Relaxed structures from a DFT study of the etch step (*Ge)2(*GeH)GeF + HF(g) + HF(g) → (*Ge)2GeF2 + *GeH2 + HF(g) (HF breaking the Ge-Ge dimer bond, with a second HF as the proton's relay) on Ge(100)-(2×1), with one H on each dimer atom

They can include metastable forms, forms that only their symmetry keeps from distorting, and reference structures, such as a clean host or a free molecule. Many lattices were held, and may come from another functional. Learned potentials proposed many of the starting structures, and made any amorphous part.

A slab (3 F, 56 Ge and 25 H atoms), relaxed in r2SCAN+rVV10 with the first 32 atoms held:
84
Lattice="11.3135 0 0 0 11.3135 0 0 0 27.5" pbc="T T F"
H 3.677 0.849 6.007
H 9.331 0.846 6
H 4.808 1.98 6.007
H 10.467 1.982 6
H 0.846 3.674 6
H 6.505 3.677 6.007
H 1.982 4.811 6
H 7.637 4.808 6.007
H 3.674 6.503 6
H 9.334 6.505 6.007
H 4.811 7.639 6
H 10.465 7.637 6.007
H 0.849 9.334 6.007
H 6.503 9.331 6
H 1.98 10.465 6.007
H 7.639 10.467 6
Ge 2.828 0 6.937
Ge 8.485 0 6.937
Ge 0 2.828 6.937
Ge 5.657 2.828 6.937
Ge 2.828 5.657 6.937
Ge 8.485 5.657 6.937
Ge 0 8.485 6.937
Ge 5.657 8.485 6.937
Ge 1.414 1.414 8.352
Ge 7.071 1.414 8.352
Ge 4.243 4.243 8.352
Ge 9.899 4.243 8.352
Ge 1.414 7.071 8.352
Ge 7.071 7.071 8.352
Ge 4.243 9.899 8.352
Ge 9.899 9.899 8.352
Ge 11.293 0.023 9.763
Ge 8.509 2.808 9.766
Ge 2.804 2.851 9.76
Ge 0.018 5.634 9.762
Ge 5.638 5.679 9.763
Ge 2.853 8.464 9.764
Ge 8.466 8.5 9.766
Ge 5.681 11.29 9.759
Ge 4.24 1.411 11.084
Ge 7.076 4.247 11.1
Ge 9.899 7.065 11.105
Ge 1.416 9.9 11.091
Ge 9.904 1.418 11.265
Ge 1.411 4.242 11.257
Ge 4.249 7.071 11.264
Ge 7.074 9.898 11.257
Ge 5.654 2.826 12.448
Ge 8.483 5.654 12.491
Ge 0.007 8.485 12.457
Ge 2.833 11.311 12.459
Ge 0.011 2.827 12.734
Ge 2.822 5.661 12.713
Ge 5.661 8.49 12.73
Ge 8.497 11.302 12.715
Ge 1.506 1.328 14.025
Ge 6.985 1.471 13.994
Ge 4.3 4.152 14.002
Ge 9.851 4.333 14.05
Ge 1.34 7.156 14.014
Ge 9.99 9.817 14.016
Ge 4.164 9.981 14.024
Ge 7.175 7.034 14.053
Ge 7.956 3.335 15.24
Ge 6.187 5.119 15.23
Ge 5.133 0.529 15.287
Ge 3.365 2.295 15.291
Ge 10.806 6.21 15.306
Ge 9.043 7.978 15.318
Ge 2.305 9.012 15.288
Ge 0.536 10.781 15.285
H 5.529 0.152 16.732
H 2.99 2.683 16.736
H 8.241 2.86 16.701
H 11.238 5.834 16.737
H 8.667 8.406 16.748
H 2.686 8.624 16.734
H 0.145 11.169 16.731
F 5.645 5.487 16.862
F 8.523 5.779 17.566
H 9.396 3.222 17.672
H 9.097 5.165 17.985
F 9.906 3.714 18.296

A slab (3 F, 56 Ge and 25 H atoms), relaxed in r2SCAN+rVV10 with the first 32 atoms held:
84
Lattice="11.3135 0 0 0 11.3135 0 0 0 27.5" pbc="T T F"
H 3.677 0.849 6.007
H 9.331 0.846 6
H 4.808 1.98 6.007
H 10.467 1.982 6
H 0.846 3.674 6
H 6.505 3.677 6.007
H 1.982 4.811 6
H 7.637 4.808 6.007
H 3.674 6.503 6
H 9.334 6.505 6.007
H 4.811 7.639 6
H 10.465 7.637 6.007
H 0.849 9.334 6.007
H 6.503 9.331 6
H 1.98 10.465 6.007
H 7.639 10.467 6
Ge 2.828 0 6.937
Ge 8.485 0 6.937
Ge 0 2.828 6.937
Ge 5.657 2.828 6.937
Ge 2.828 5.657 6.937
Ge 8.485 5.657 6.937
Ge 0 8.485 6.937
Ge 5.657 8.485 6.937
Ge 1.414 1.414 8.352
Ge 7.071 1.414 8.352
Ge 4.243 4.243 8.352
Ge 9.899 4.243 8.352
Ge 1.414 7.071 8.352
Ge 7.071 7.071 8.352
Ge 4.243 9.899 8.352
Ge 9.899 9.899 8.352
Ge 11.29 0.026 9.762
Ge 2.823 2.846 9.766
Ge 8.511 2.804 9.768
Ge 0.004 5.642 9.759
Ge 5.63 5.685 9.763
Ge 2.849 8.466 9.766
Ge 8.467 8.485 9.765
Ge 5.671 11.308 9.758
Ge 4.267 1.433 11.132
Ge 7.069 4.251 11.092
Ge 9.879 7.044 11.136
Ge 1.412 9.903 11.093
Ge 1.407 4.244 11.219
Ge 7.067 9.898 11.213
Ge 9.903 1.415 11.271
Ge 4.241 7.072 11.27
Ge 2.833 0.004 12.463
Ge 5.707 2.857 12.514
Ge 8.459 5.609 12.531
Ge 0 8.481 12.46
Ge 0.024 2.853 12.706
Ge 2.78 5.661 12.694
Ge 5.657 8.527 12.701
Ge 8.471 11.276 12.683
Ge 1.489 1.334 14.012
Ge 7.023 1.445 14.015
Ge 4.218 4.116 13.993
Ge 7.204 7.099 14.017
Ge 1.324 7.155 14.029
Ge 9.98 9.823 14.004
Ge 4.151 9.98 14.029
Ge 9.857 4.299 14.061
Ge 5.559 5.747 15.213
Ge 5.142 0.515 15.289
Ge 3.347 2.255 15.317
Ge 10.801 6.183 15.324
Ge 9.068 7.983 15.334
Ge 2.29 9.016 15.291
Ge 0.526 10.785 15.265
Ge 8.582 2.705 15.394
F 4.393 6.913 15.839
H 9.606 1.679 15.91
H 7.883 3.307 16.607
H 5.523 0.14 16.738
H 0.131 11.176 16.707
H 2.975 2.674 16.754
F 6.12 5.129 16.799
H 11.22 5.82 16.76
H 8.653 8.414 16.752
H 2.627 8.683 16.755
H 7.595 5.485 17.31
F 8.499 5.718 17.454

A slab (3 F, 56 Ge and 25 H atoms), relaxed in r2SCAN+rVV10 with the first 32 atoms held:
84
Lattice="11.3135 0 0 0 11.3135 0 0 0 27.5" pbc="T T F"
H 3.677 0.849 6.007
H 9.331 0.846 6
H 4.808 1.98 6.007
H 10.467 1.982 6
H 0.846 3.674 6
H 6.505 3.677 6.007
H 1.982 4.811 6
H 7.637 4.808 6.007
H 3.674 6.503 6
H 9.334 6.505 6.007
H 4.811 7.639 6
H 10.465 7.637 6.007
H 0.849 9.334 6.007
H 6.503 9.331 6
H 1.98 10.465 6.007
H 7.639 10.467 6
Ge 2.828 0 6.937
Ge 8.485 0 6.937
Ge 0 2.828 6.937
Ge 5.657 2.828 6.937
Ge 2.828 5.657 6.937
Ge 8.485 5.657 6.937
Ge 0 8.485 6.937
Ge 5.657 8.485 6.937
Ge 1.414 1.414 8.352
Ge 7.071 1.414 8.352
Ge 4.243 4.243 8.352
Ge 9.899 4.243 8.352
Ge 1.414 7.071 8.352
Ge 7.071 7.071 8.352
Ge 4.243 9.899 8.352
Ge 9.899 9.899 8.352
Ge 11.288 0.023 9.763
Ge 8.506 2.804 9.766
Ge 2.81 2.85 9.766
Ge 0.024 5.634 9.758
Ge 5.633 5.677 9.762
Ge 2.847 8.463 9.764
Ge 8.459 8.512 9.762
Ge 5.678 11.298 9.761
Ge 4.244 1.415 11.104
Ge 7.065 4.239 11.098
Ge 9.903 7.075 11.082
Ge 1.41 9.9 11.091
Ge 9.897 1.413 11.269
Ge 1.412 4.241 11.26
Ge 4.24 7.065 11.261
Ge 7.071 9.912 11.258
Ge 8.497 5.652 12.444
Ge 5.662 2.825 12.486
Ge 11.311 8.486 12.46
Ge 2.824 11.31 12.459
Ge 8.482 0.003 12.74
Ge 0.005 2.825 12.726
Ge 2.816 5.658 12.728
Ge 5.643 8.504 12.703
Ge 1.493 1.325 14.021
Ge 4.271 4.134 14.041
Ge 9.823 4.322 14.014
Ge 7.172 7.037 13.972
Ge 1.327 7.154 14.024
Ge 9.982 9.817 14.025
Ge 4.159 9.982 14.017
Ge 6.984 1.483 14.061
Ge 6.227 5.117 15.143
Ge 5.123 0.502 15.317
Ge 3.346 2.257 15.32
Ge 7.99 3.34 15.303
Ge 10.782 6.181 15.287
Ge 9.021 7.953 15.29
Ge 2.303 9.01 15.286
Ge 0.532 10.777 15.289
H 5.488 0.057 16.744
H 2.924 2.652 16.748
H 11.161 5.798 16.735
H 8.609 8.329 16.729
H 2.688 8.627 16.733
H 0.152 11.162 16.737
H 8.365 3.048 16.76
F 5.816 5.758 16.812
F 5.722 2.642 17.498
H 4.947 5.144 17.842
H 5.199 3.276 17.976
F 4.456 4.58 18.451

A slab (3 F, 56 Ge and 25 H atoms), relaxed in r2SCAN+rVV10 with the first 32 atoms held:
84
Lattice="11.3135 0 0 0 11.3135 0 0 0 27.5" pbc="T T F"
H 3.677 0.849 6.007
H 9.331 0.846 6
H 4.808 1.98 6.007
H 10.467 1.982 6
H 0.846 3.674 6
H 6.505 3.677 6.007
H 1.982 4.811 6
H 7.637 4.808 6.007
H 3.674 6.503 6
H 9.334 6.505 6.007
H 4.811 7.639 6
H 10.465 7.637 6.007
H 0.849 9.334 6.007
H 6.503 9.331 6
H 1.98 10.465 6.007
H 7.639 10.467 6
Ge 2.828 0 6.937
Ge 8.485 0 6.937
Ge 0 2.828 6.937
Ge 5.657 2.828 6.937
Ge 2.828 5.657 6.937
Ge 8.485 5.657 6.937
Ge 0 8.485 6.937
Ge 5.657 8.485 6.937
Ge 1.414 1.414 8.352
Ge 7.071 1.414 8.352
Ge 4.243 4.243 8.352
Ge 9.899 4.243 8.352
Ge 1.414 7.071 8.352
Ge 7.071 7.071 8.352
Ge 4.243 9.899 8.352
Ge 9.899 9.899 8.352
Ge 11.289 0.022 9.763
Ge 8.505 2.805 9.767
Ge 2.81 2.85 9.766
Ge 0.023 5.634 9.758
Ge 5.633 5.677 9.762
Ge 2.848 8.462 9.763
Ge 8.46 8.511 9.761
Ge 5.678 11.298 9.761
Ge 4.245 1.417 11.104
Ge 7.063 4.239 11.099
Ge 9.901 7.073 11.083
Ge 1.412 9.899 11.092
Ge 9.898 1.412 11.267
Ge 1.411 4.241 11.259
Ge 4.242 7.066 11.261
Ge 7.073 9.912 11.257
Ge 8.489 5.656 12.447
Ge 5.663 2.824 12.49
Ge -0.001 8.484 12.457
Ge 2.825 11.311 12.458
Ge 8.482 0.003 12.74
Ge 0.002 2.825 12.725
Ge 2.817 5.657 12.725
Ge 5.644 8.505 12.703
Ge 1.494 1.329 14.02
Ge 4.272 4.137 14.043
Ge 9.819 4.322 14.01
Ge 7.17 7.042 13.98
Ge 1.329 7.153 14.021
Ge 9.986 9.818 14.021
Ge 4.161 9.986 14.015
Ge 6.987 1.484 14.065
Ge 6.225 5.12 15.152
Ge 5.124 0.504 15.319
Ge 3.348 2.258 15.321
Ge 7.991 3.343 15.308
Ge 10.782 6.18 15.281
Ge 9.025 7.957 15.287
Ge 2.304 9.012 15.28
Ge 0.533 10.78 15.286
H 5.486 0.053 16.745
H 11.159 5.795 16.729
H 8.618 8.334 16.728
H 2.688 8.63 16.727
H 0.152 11.161 16.735
H 2.93 2.654 16.751
H 8.37 3.054 16.765
F 5.807 5.745 16.825
F 5.76 2.599 17.535
H 4.978 5.114 17.885
H 5.249 3.237 18.019
F 4.513 4.542 18.505

A slab (3 F, 56 Ge and 25 H atoms), relaxed in r2SCAN+rVV10 with the first 32 atoms held:
84
Lattice="11.3135 0 0 0 11.3135 0 0 0 27.5" pbc="T T F"
H 3.677 0.849 6.007
H 9.331 0.846 6
H 4.808 1.98 6.007
H 10.467 1.982 6
H 0.846 3.674 6
H 6.505 3.677 6.007
H 1.982 4.811 6
H 7.637 4.808 6.007
H 3.674 6.503 6
H 9.334 6.505 6.007
H 4.811 7.639 6
H 10.465 7.637 6.007
H 0.849 9.334 6.007
H 6.503 9.331 6
H 1.98 10.465 6.007
H 7.639 10.467 6
Ge 2.828 0 6.937
Ge 8.485 0 6.937
Ge 0 2.828 6.937
Ge 5.657 2.828 6.937
Ge 2.828 5.657 6.937
Ge 8.485 5.657 6.937
Ge 0 8.485 6.937
Ge 5.657 8.485 6.937
Ge 1.414 1.414 8.352
Ge 7.071 1.414 8.352
Ge 4.243 4.243 8.352
Ge 9.899 4.243 8.352
Ge 1.414 7.071 8.352
Ge 7.071 7.071 8.352
Ge 4.243 9.899 8.352
Ge 9.899 9.899 8.352
Ge 11.289 0.022 9.763
Ge 8.504 2.806 9.766
Ge 2.81 2.85 9.764
Ge 0.022 5.634 9.759
Ge 5.634 5.678 9.764
Ge 2.85 8.461 9.764
Ge 8.46 8.511 9.761
Ge 5.678 11.297 9.762
Ge 4.247 1.419 11.102
Ge 7.068 4.242 11.1
Ge 9.9 7.074 11.086
Ge 1.413 9.899 11.09
Ge 9.896 1.413 11.266
Ge 1.415 4.243 11.258
Ge 4.244 7.07 11.265
Ge 7.071 9.906 11.259
Ge 5.657 2.833 12.487
Ge 8.488 5.66 12.455
Ge 11.312 8.485 12.459
Ge 2.829 11.31 12.456
Ge 0.01 2.822 12.716
Ge 2.825 5.656 12.729
Ge 5.653 8.496 12.717
Ge 8.484 11.309 12.735
Ge 1.495 1.325 14.012
Ge 6.975 1.468 14.047
Ge 9.841 4.329 14.002
Ge 7.162 7.019 14.006
Ge 1.333 7.155 14.021
Ge 9.983 9.815 14.024
Ge 4.163 9.984 14.02
Ge 4.28 4.142 14.051
Ge 7.982 3.35 15.246
Ge 6.202 5.124 15.223
Ge 5.108 0.518 15.32
Ge 3.331 2.274 15.316
Ge 10.787 6.187 15.287
Ge 9.02 7.956 15.291
Ge 2.303 9.014 15.283
Ge 0.533 10.781 15.282
H 2.891 2.653 16.741
H 8.425 2.999 16.699
H 11.161 5.791 16.734
H 8.63 8.333 16.737
H 2.685 8.631 16.73
H 0.151 11.171 16.729
H 5.49 0.1 16.753
F 5.851 5.631 16.881
F 5.513 2.884 17.473
H 5.986 3.463 18.044
H 7.966 3.811 18.09
F 7.414 4.028 18.815
